Relaxed structures from a DFT study of these cases:
- B2H6 adsorbed on dried amorphous SiO2, with strained, exposed Si and 1.4 free OH per nm²
- the reaction B2H6 → B2H5* + H* (in which further bonds part too, opening one of the surface's Si-O bonds) on dried amorphous SiO2, with strained, exposed Si and 1.4 free OH per nm²
- the reaction O-H* + B2H6 → O-B2H5* + H2 on dried amorphous SiO2, with strained, exposed Si and 1.4 free OH per nm²

They can include metastable forms and reference structures, such as a clean host or a free molecule. Learned potentials proposed many of the starting structures, and made any amorphous part.

A slab (B2H14O58Si29), relaxed in r2SCAN+rVV10 with the first 34 atoms held:
103
Lattice="12.0481 0 0 -0.1842 12.0409 0 0 0 27.5" pbc="T T F"
H 6.495 8.504 6
H 1.397 2.37 6.221
H 5.891 4.253 6.189
H 11.44 11.547 6.236
O 0.269 11.59 6.618
O 0.771 2.226 6.933
O 8.161 3.645 7.092
H 10.634 4.226 7.212
Si 6.606 3.958 7.436
Si 6.571 8.685 7.449
Si 0.771 0.764 7.654
O 7.192 10.182 7.744
H 2.94 4.14 7.884
Si 9.444 3.98 8.027
O 5.941 2.668 8.148
O 7.549 7.546 8.092
O 5.076 8.57 8.086
O 2.237 0.405 8.21
O 6.488 5.182 8.481
O 9.145 0.083 8.704
O 11.695 0.874 8.784
O 9.067 5.368 8.81
O 3.884 10.753 8.875
O 9.703 2.679 8.951
Si 7.654 6.183 8.968
Si 7.948 10.878 9
Si 3.326 0.06 9.346
Si 10.2 1.178 9.301
Si 4.285 9.267 9.312
O 8.806 9.659 9.647
O 2.968 8.441 9.835
O 6.863 11.426 10.101
O 5.329 9.28 10.562
O 2.308 11.819 10.685
Si 2.979 4.292 9.354
O 3.075 5.885 9.522
Si 5.342 2.505 9.636
O 4.485 1.142 9.652
O 4.333 3.696 10.007
O 1.744 3.645 10.206
O 6.591 2.651 10.65
O 7.393 6.403 10.553
Si 2.858 7.041 10.598
O 10.474 1.081 10.868
O 1.388 6.806 11.247
Si 9.103 9.527 11.28
O 9.173 3.249 11.531
O 4.081 7.124 11.675
O 10.516 10.172 11.732
Si 7.069 11.626 11.682
O 8.122 0.937 11.837
Si 7.741 2.515 11.753
Si 1.368 3.326 11.764
O 9.009 7.996 11.787
Si 10.457 2.302 11.921
O 11.811 3.167 11.881
Si 7.741 7 12.017
Si 5.049 8.418 11.954
O 7.941 10.332 12.084
Si 2.028 0.296 12.161
O 2.093 1.938 12.229
O 6.442 7.844 12.53
O 0.313 11.913 12.495
O 5.792 11.937 12.642
O 1.779 4.647 12.667
Si 1.176 6.18 12.728
O 4.319 9.389 13.011
Si 11.329 10.767 13.012
O 8.075 5.879 13.141
O 7.238 2.96 13.193
O 10.204 1.599 13.332
O 11.72 6.136 13.324
O 2.824 11.638 13.252
O 0.212 9.558 13.562
O 1.928 7.311 13.659
H 5.244 4.668 14.024
Si 3.614 10.441 14.02
O 10.26 11.338 14.149
Si 9.334 0.53 14.236
Si 6.263 0.088 14.278
O 7.696 11.725 14.305
Si 1.195 8.586 14.41
H 3.548 5.664 14.487
Si 7.542 2.65 14.759
B 4.363 4.692 14.822
Si 8.291 5.692 14.762
Si 11.427 6.329 14.94
O 2.473 9.554 14.858
O 4.855 11.177 14.861
O 6.257 1.581 14.993
H 3.739 3.722 15.104
O 9.836 6.084 15.12
O 8.822 1.746 15.257
O 7.832 4.177 15.28
H 6.505 6.936 15.301
H 4.585 7.193 15.317
O 0.109 7.771 15.369
B 3.975 6.206 15.593
O 7.412 6.778 15.576
O 0.101 5.164 15.806
H 4.805 5.248 15.938
H 0.939 5.376 16.222
H 3.093 6.263 16.392

A slab (B2H14O58Si29), relaxed in r2SCAN+rVV10 with the first 34 atoms held:
103
Lattice="12.0481 0 0 -0.1842 12.0409 0 0 0 27.5" pbc="T T F"
H 6.495 8.504 6
H 1.397 2.37 6.221
H 5.891 4.253 6.189
H 11.44 11.547 6.236
O 0.269 11.59 6.618
O 0.771 2.226 6.933
O 8.161 3.645 7.092
H 10.634 4.226 7.212
Si 6.606 3.958 7.436
Si 6.571 8.685 7.449
Si 0.771 0.764 7.654
O 7.192 10.182 7.744
H 2.94 4.14 7.884
Si 9.444 3.98 8.027
O 5.941 2.668 8.148
O 7.549 7.546 8.092
O 5.076 8.57 8.086
O 2.237 0.405 8.21
O 6.488 5.182 8.481
O 9.145 0.083 8.704
O 11.695 0.874 8.784
O 9.067 5.368 8.81
O 3.884 10.753 8.875
O 9.703 2.679 8.951
Si 7.654 6.183 8.968
Si 7.948 10.878 9
Si 3.326 0.06 9.346
Si 10.2 1.178 9.301
Si 4.285 9.267 9.312
O 8.806 9.659 9.647
O 2.968 8.441 9.835
O 6.863 11.426 10.101
O 5.329 9.28 10.562
O 2.308 11.819 10.685
Si 2.978 4.294 9.354
O 3.067 5.885 9.525
Si 5.34 2.505 9.634
O 4.484 1.142 9.651
O 4.333 3.697 10.006
O 1.742 3.641 10.201
O 6.592 2.64 10.647
O 7.397 6.4 10.554
Si 2.86 7.042 10.604
O 10.462 1.075 10.87
O 1.399 6.811 11.268
Si 9.109 9.523 11.277
O 9.167 3.243 11.544
O 4.09 7.123 11.67
O 10.525 10.164 11.724
Si 7.07 11.619 11.682
Si 7.732 2.514 11.758
Si 1.366 3.324 11.759
O 9.014 7.993 11.786
O 8.115 0.935 11.862
Si 10.455 2.296 11.922
O 11.807 3.159 11.876
Si 7.739 7.004 12.018
Si 5.049 8.419 11.954
O 7.954 10.335 12.084
Si 2.027 0.295 12.16
O 2.091 1.936 12.221
O 6.448 7.86 12.52
O 0.312 11.913 12.494
O 5.792 11.917 12.644
O 1.77 4.637 12.665
Si 1.194 6.176 12.749
O 4.311 9.389 13.009
Si 11.336 10.758 13.007
O 8.068 5.887 13.149
O 7.212 2.966 13.193
O 10.216 1.595 13.338
O 11.728 6.132 13.332
O 2.822 11.642 13.257
O 0.224 9.555 13.556
O 1.94 7.301 13.685
H 4.239 3.764 13.945
Si 3.607 10.436 14.021
O 10.257 11.328 14.138
Si 9.331 0.518 14.224
Si 6.262 0.069 14.277
O 7.694 11.711 14.315
Si 1.198 8.578 14.415
Si 7.53 2.642 14.752
Si 8.272 5.688 14.767
Si 11.413 6.349 14.938
O 2.47 9.555 14.865
O 4.848 11.173 14.864
O 6.251 1.567 14.991
H 1.763 2.65 15.061
B 4.048 3.786 15.118
O 9.812 6.116 15.116
O 8.816 1.741 15.242
O 7.837 4.165 15.277
H 2.872 4.333 15.348
O 0.09 7.781 15.364
H 3.746 2.578 15.53
O 7.361 6.733 15.6
H 6.442 6.498 15.745
B 2.576 3.129 15.788
O 0.154 5.249 15.836
H 4.846 4.255 15.871
H 11.809 4.379 15.932
H 2.415 3.167 16.965

A slab (B2H14O58Si29), relaxed in r2SCAN+rVV10 with the first 34 atoms held:
103
Lattice="12.0481 0 0 -0.1842 12.0409 0 0 0 27.5" pbc="T T F"
H 6.495 8.504 6
H 1.397 2.37 6.221
H 5.891 4.253 6.189
H 11.44 11.547 6.236
O 0.269 11.59 6.618
O 0.771 2.226 6.933
O 8.161 3.645 7.092
H 10.634 4.226 7.212
Si 6.606 3.958 7.436
Si 6.571 8.685 7.449
Si 0.771 0.764 7.654
O 7.192 10.182 7.744
H 2.94 4.14 7.884
Si 9.444 3.98 8.027
O 5.941 2.668 8.148
O 7.549 7.546 8.092
O 5.076 8.57 8.086
O 2.237 0.405 8.21
O 6.488 5.182 8.481
O 9.145 0.083 8.704
O 11.695 0.874 8.784
O 9.067 5.368 8.81
O 3.884 10.753 8.875
O 9.703 2.679 8.951
Si 7.654 6.183 8.968
Si 7.948 10.878 9
Si 3.326 0.06 9.346
Si 10.2 1.178 9.301
Si 4.285 9.267 9.312
O 8.806 9.659 9.647
O 2.968 8.441 9.835
O 6.863 11.426 10.101
O 5.329 9.28 10.562
O 2.308 11.819 10.685
Si 2.982 4.293 9.357
O 3.068 5.885 9.527
Si 5.343 2.503 9.634
O 4.484 1.142 9.652
O 4.341 3.699 10.007
O 1.752 3.636 10.208
O 7.387 6.408 10.549
O 6.605 2.63 10.636
Si 2.863 7.041 10.608
O 10.453 1.067 10.87
O 1.409 6.799 11.286
Si 9.118 9.525 11.271
O 9.175 3.235 11.559
O 4.101 7.122 11.667
O 10.542 10.154 11.703
Si 7.072 11.619 11.684
Si 7.732 2.518 11.763
Si 1.373 3.318 11.766
O 9.016 7.995 11.782
O 8.109 0.938 11.891
Si 10.462 2.283 11.931
O 11.815 3.146 11.875
Si 7.738 7.011 12.007
Si 5.05 8.421 11.956
O 7.97 10.342 12.084
Si 2.032 0.291 12.163
O 2.099 1.931 12.232
O 6.459 7.878 12.528
O 0.314 11.911 12.49
O 5.793 11.903 12.648
O 1.78 4.623 12.68
Si 1.203 6.162 12.769
O 4.312 9.384 13.014
Si 11.34 10.752 12.992
O 8.064 5.895 13.134
O 7.19 2.999 13.18
O 10.239 1.572 13.344
O 11.734 6.106 13.348
O 2.824 11.633 13.256
O 0.226 9.552 13.549
O 1.934 7.299 13.7
Si 3.605 10.43 14.027
O 10.24 11.302 14.11
Si 9.326 0.509 14.228
Si 6.258 0.068 14.282
O 7.69 11.696 14.339
Si 1.193 8.577 14.421
Si 7.513 2.656 14.737
Si 8.236 5.692 14.754
Si 11.389 6.347 14.943
O 2.466 9.553 14.869
O 4.851 11.161 14.869
O 6.244 1.573 14.968
O 9.779 6.144 15.101
O 8.803 1.76 15.209
O 7.83 4.174 15.275
H 7.142 7.559 15.331
O 0.062 7.787 15.356
O 7.207 6.634 15.572
O 0.089 5.259 15.884
H 11.711 4.409 16.007
H 10.342 9.931 16.626
H 0.201 10.654 16.647
H 9.601 11.83 16.779
B 11.428 10.141 17.341
B 9.831 10.847 17.412
H 11.667 9.182 17.996
H 8.992 10.356 18.095
H 10.902 11.06 18.131

A slab (B2H14O58Si29), relaxed in r2SCAN+rVV10 with the first 34 atoms held:
103
Lattice="12.0481 0 0 -0.1842 12.0409 0 0 0 27.5" pbc="T T F"
H 6.495 8.504 6
H 1.397 2.37 6.221
H 5.891 4.253 6.189
H 11.44 11.547 6.236
O 0.269 11.59 6.618
O 0.771 2.226 6.933
O 8.161 3.645 7.092
H 10.634 4.226 7.212
Si 6.606 3.958 7.436
Si 6.571 8.685 7.449
Si 0.771 0.764 7.654
O 7.192 10.182 7.744
H 2.94 4.14 7.884
Si 9.444 3.98 8.027
O 5.941 2.668 8.148
O 7.549 7.546 8.092
O 5.076 8.57 8.086
O 2.237 0.405 8.21
O 6.488 5.182 8.481
O 9.145 0.083 8.704
O 11.695 0.874 8.784
O 9.067 5.368 8.81
O 3.884 10.753 8.875
O 9.703 2.679 8.951
Si 7.654 6.183 8.968
Si 7.948 10.878 9
Si 3.326 0.06 9.346
Si 10.2 1.178 9.301
Si 4.285 9.267 9.312
O 8.806 9.659 9.647
O 2.968 8.441 9.835
O 6.863 11.426 10.101
O 5.329 9.28 10.562
O 2.308 11.819 10.685
Si 2.986 4.293 9.355
O 3.082 5.886 9.512
Si 5.343 2.503 9.635
O 4.484 1.141 9.651
O 4.34 3.697 10.008
O 1.753 3.645 10.21
O 6.599 2.63 10.643
O 7.387 6.406 10.55
Si 2.866 7.037 10.597
O 10.457 1.073 10.87
O 1.406 6.782 11.257
Si 9.112 9.527 11.275
O 9.169 3.24 11.548
O 4.1 7.119 11.659
O 10.528 10.164 11.723
Si 7.068 11.619 11.684
Si 7.732 2.515 11.764
Si 1.373 3.321 11.766
O 9.015 7.995 11.781
O 8.113 0.934 11.883
Si 10.459 2.294 11.923
O 11.813 3.155 11.872
Si 7.74 7.007 12.008
Si 5.049 8.417 11.954
O 7.955 10.335 12.084
Si 2.03 0.291 12.163
O 2.094 1.932 12.232
O 6.456 7.868 12.531
O 0.313 11.911 12.496
O 5.787 11.913 12.643
O 1.777 4.627 12.684
Si 1.197 6.168 12.748
O 4.314 9.379 13.015
Si 11.334 10.759 13.009
O 8.073 5.894 13.136
O 7.206 2.984 13.19
O 10.224 1.593 13.34
O 11.73 6.117 13.33
O 2.825 11.632 13.254
O 0.214 9.557 13.57
O 1.931 7.314 13.661
Si 3.605 10.428 14.025
H 4.51 5.676 14.11
O 10.245 11.326 14.133
Si 9.32 0.519 14.216
Si 6.255 0.07 14.278
O 7.688 11.701 14.321
Si 1.195 8.574 14.417
Si 7.518 2.649 14.75
Si 8.254 5.682 14.754
Si 11.404 6.339 14.934
O 2.465 9.554 14.866
O 4.852 11.16 14.865
O 6.248 1.567 14.979
B 4.311 5.049 15.101
O 9.797 6.122 15.106
O 8.807 1.744 15.229
H 4.661 3.914 15.199
H 7.057 7.513 15.233
O 7.851 4.166 15.281
H 3.033 5.118 15.403
O 0.088 7.767 15.359
O 7.225 6.631 15.57
O 0.126 5.234 15.84
H 11.744 4.386 15.972
H 4.753 5.724 16.134
B 3.475 5.789 16.444
H 3.125 6.922 16.356
H 3.279 5.153 17.427

A slab (H8O58Si29), relaxed in r2SCAN+rVV10 with the first 34 atoms held:
95
Lattice="12.0481 0 0 -0.1842 12.0409 0 0 0 27.5" pbc="T T F"
H 6.495 8.504 6
H 1.397 2.37 6.221
H 5.891 4.253 6.189
H 11.44 11.547 6.236
O 0.269 11.59 6.618
O 0.771 2.226 6.933
O 8.161 3.645 7.092
H 10.634 4.226 7.212
Si 6.606 3.958 7.436
Si 6.571 8.685 7.449
Si 0.771 0.764 7.654
O 7.192 10.182 7.744
H 2.94 4.14 7.884
Si 9.444 3.98 8.027
O 5.941 2.668 8.148
O 7.549 7.546 8.092
O 5.076 8.57 8.086
O 2.237 0.405 8.21
O 6.488 5.182 8.481
O 9.145 0.083 8.704
O 11.695 0.874 8.784
O 9.067 5.368 8.81
O 3.884 10.753 8.875
O 9.703 2.679 8.951
Si 7.654 6.183 8.968
Si 7.948 10.878 9
Si 3.326 0.06 9.346
Si 10.2 1.178 9.301
Si 4.285 9.267 9.312
O 8.806 9.659 9.647
O 2.968 8.441 9.835
O 6.863 11.426 10.101
O 5.329 9.28 10.562
O 2.308 11.819 10.685
Si 2.979 4.295 9.355
O 3.068 5.887 9.523
Si 5.341 2.506 9.634
O 4.484 1.142 9.652
O 4.335 3.698 10.006
O 1.747 3.64 10.205
O 6.594 2.643 10.644
O 7.396 6.402 10.553
Si 2.861 7.041 10.605
O 10.467 1.079 10.869
O 1.405 6.796 11.278
Si 9.109 9.525 11.278
O 9.172 3.247 11.54
O 4.093 7.122 11.668
O 10.525 10.165 11.729
Si 7.071 11.623 11.682
Si 7.737 2.517 11.754
Si 1.374 3.323 11.765
O 9.013 7.995 11.786
O 8.119 0.938 11.856
Si 10.46 2.301 11.92
O 11.814 3.163 11.88
Si 7.738 7.006 12.016
Si 5.049 8.42 11.954
O 7.953 10.337 12.084
Si 2.029 0.293 12.161
O 2.094 1.933 12.229
O 6.448 7.859 12.523
O 0.312 11.912 12.495
O 5.793 11.927 12.642
O 1.792 4.628 12.678
Si 1.211 6.166 12.765
O 4.314 9.388 13.011
Si 11.336 10.76 13.011
O 8.063 5.886 13.145
O 7.217 2.972 13.187
O 10.217 1.602 13.336
O 2.823 11.636 13.255
O 11.748 6.11 13.353
O 0.224 9.557 13.564
O 1.948 7.308 13.687
Si 3.61 10.436 14.023
O 10.258 11.336 14.14
Si 9.331 0.527 14.224
Si 6.26 0.079 14.277
O 7.696 11.723 14.312
Si 1.201 8.579 14.419
Si 7.528 2.649 14.749
Si 8.273 5.697 14.763
O 2.473 9.558 14.869
O 4.854 11.173 14.863
O 6.251 1.577 14.984
Si 11.419 6.344 14.953
O 9.815 6.109 15.112
O 8.819 1.755 15.24
O 7.815 4.178 15.275
O 0.094 7.78 15.367
H 6.439 6.64 15.637
O 7.388 6.765 15.594
O 0.134 5.254 15.882
H 11.758 4.402 16.003

A slab (B2H12O58Si29), relaxed in r2SCAN+rVV10 with the first 34 atoms held:
101
Lattice="12.0481 0 0 -0.1842 12.0409 0 0 0 27.5" pbc="T T F"
H 6.495 8.504 6
H 1.397 2.37 6.221
H 5.891 4.253 6.189
H 11.44 11.547 6.236
O 0.269 11.59 6.618
O 0.771 2.226 6.933
O 8.161 3.645 7.092
H 10.634 4.226 7.212
Si 6.606 3.958 7.436
Si 6.571 8.685 7.449
Si 0.771 0.764 7.654
O 7.192 10.182 7.744
H 2.94 4.14 7.884
Si 9.444 3.98 8.027
O 5.941 2.668 8.148
O 7.549 7.546 8.092
O 5.076 8.57 8.086
O 2.237 0.405 8.21
O 6.488 5.182 8.481
O 9.145 0.083 8.704
O 11.695 0.874 8.784
O 9.067 5.368 8.81
O 3.884 10.753 8.875
O 9.703 2.679 8.951
Si 7.654 6.183 8.968
Si 7.948 10.878 9
Si 3.326 0.06 9.346
Si 10.2 1.178 9.301
Si 4.285 9.267 9.312
O 8.806 9.659 9.647
O 2.968 8.441 9.835
O 6.863 11.426 10.101
O 5.329 9.28 10.562
O 2.308 11.819 10.685
Si 2.979 4.294 9.355
O 3.068 5.886 9.522
Si 5.341 2.506 9.635
O 4.484 1.142 9.652
O 4.336 3.699 10.005
O 1.747 3.637 10.204
O 6.594 2.643 10.647
O 7.396 6.396 10.554
Si 2.862 7.041 10.605
O 10.462 1.076 10.87
O 1.406 6.794 11.278
Si 9.114 9.528 11.277
O 9.172 3.246 11.543
O 4.094 7.123 11.667
O 10.53 10.163 11.726
Si 7.07 11.62 11.683
Si 7.736 2.517 11.758
Si 1.375 3.32 11.764
O 9.018 7.994 11.778
O 8.114 0.938 11.867
Si 10.461 2.298 11.922
O 11.814 3.159 11.879
Si 7.736 7.02 12.006
Si 5.045 8.423 11.957
O 7.959 10.339 12.084
Si 2.029 0.29 12.163
O 2.094 1.93 12.229
O 6.451 7.87 12.512
O 0.312 11.91 12.496
O 5.792 11.917 12.644
O 1.795 4.624 12.675
Si 1.217 6.162 12.765
O 4.307 9.391 13.008
Si 11.337 10.757 13.012
O 8.056 5.906 13.149
O 7.222 2.984 13.192
O 10.216 1.599 13.338
O 2.82 11.634 13.257
O 11.754 6.097 13.357
O 0.221 9.553 13.567
O 1.945 7.307 13.687
Si 3.607 10.434 14.029
O 10.255 11.332 14.138
Si 9.329 0.521 14.223
Si 6.257 0.07 14.279
O 7.694 11.718 14.318
Si 1.202 8.577 14.422
Si 8.301 5.651 14.735
Si 7.524 2.639 14.751
O 2.468 9.558 14.872
O 4.845 11.178 14.866
O 6.249 1.573 14.98
Si 11.434 6.333 14.957
O 9.824 6.08 15.107
H 8.436 8.603 15.109
O 8.817 1.752 15.24
O 7.829 4.172 15.282
H 6.371 8.745 15.324
O 0.091 7.774 15.367
O 7.28 6.68 15.54
B 7.403 8.202 15.56
O 0.143 5.251 15.894
H 11.777 4.396 16.023
H 7.567 8.303 16.882
B 7.374 6.988 17.035
H 8.393 6.614 17.531
H 6.326 6.873 17.587

A slab (B2H12O58Si29), relaxed in r2SCAN+rVV10 with the first 34 atoms held:
101
Lattice="12.0481 0 0 -0.1842 12.0409 0 0 0 27.5" pbc="T T F"
H 6.495 8.504 6
H 1.397 2.37 6.221
H 5.891 4.253 6.189
H 11.44 11.547 6.236
O 0.269 11.59 6.618
O 0.771 2.226 6.933
O 8.161 3.645 7.092
H 10.634 4.226 7.212
Si 6.606 3.958 7.436
Si 6.571 8.685 7.449
Si 0.771 0.764 7.654
O 7.192 10.182 7.744
H 2.94 4.14 7.884
Si 9.444 3.98 8.027
O 5.941 2.668 8.148
O 7.549 7.546 8.092
O 5.076 8.57 8.086
O 2.237 0.405 8.21
O 6.488 5.182 8.481
O 9.145 0.083 8.704
O 11.695 0.874 8.784
O 9.067 5.368 8.81
O 3.884 10.753 8.875
O 9.703 2.679 8.951
Si 7.654 6.183 8.968
Si 7.948 10.878 9
Si 3.326 0.06 9.346
Si 10.2 1.178 9.301
Si 4.285 9.267 9.312
O 8.806 9.659 9.647
O 2.968 8.441 9.835
O 6.863 11.426 10.101
O 5.329 9.28 10.562
O 2.308 11.819 10.685
Si 2.978 4.294 9.355
O 3.064 5.886 9.52
Si 5.34 2.506 9.634
O 4.484 1.143 9.652
O 4.336 3.7 10.005
O 1.747 3.636 10.205
O 6.595 2.645 10.645
O 7.409 6.388 10.559
Si 2.86 7.04 10.603
O 10.463 1.077 10.87
O 1.405 6.795 11.279
Si 9.117 9.527 11.277
O 9.173 3.246 11.546
O 4.093 7.119 11.665
O 10.534 10.162 11.727
Si 7.073 11.62 11.682
Si 7.736 2.518 11.756
Si 1.377 3.319 11.765
O 9.024 7.993 11.781
O 8.114 0.94 11.862
Si 10.462 2.297 11.922
O 11.816 3.159 11.882
Si 7.74 7.021 12.012
Si 5.043 8.42 11.952
O 7.964 10.341 12.083
Si 2.033 0.29 12.164
O 2.096 1.93 12.23
O 6.456 7.88 12.492
O 0.317 11.908 12.5
O 5.794 11.916 12.644
O 1.797 4.624 12.675
Si 1.22 6.162 12.766
O 4.309 9.386 13.009
Si 11.341 10.754 13.014
O 7.221 2.982 13.19
O 8.044 5.925 13.18
O 10.219 1.596 13.338
O 2.829 11.635 13.257
O 11.758 6.097 13.363
O 0.225 9.551 13.57
O 1.949 7.308 13.686
Si 3.611 10.431 14.026
O 10.259 11.33 14.141
Si 9.333 0.52 14.225
Si 6.263 0.067 14.278
O 7.698 11.717 14.315
Si 1.208 8.576 14.424
Si 7.524 2.637 14.748
H 5.359 6.647 14.686
H 7.791 8.677 14.714
Si 8.307 5.657 14.763
O 2.475 9.558 14.873
O 4.859 11.161 14.866
O 6.25 1.57 14.979
Si 11.443 6.335 14.963
O 9.83 6.098 15.12
O 8.818 1.751 15.238
O 7.827 4.169 15.279
O 0.102 7.774 15.374
H 6.047 8.284 15.613
O 7.398 6.66 15.709
B 5.903 6.951 15.704
B 7.378 8.184 15.721
O 0.149 5.249 15.897
H 11.794 4.387 16.01
H 5.4 6.755 16.764
H 7.652 8.635 16.789
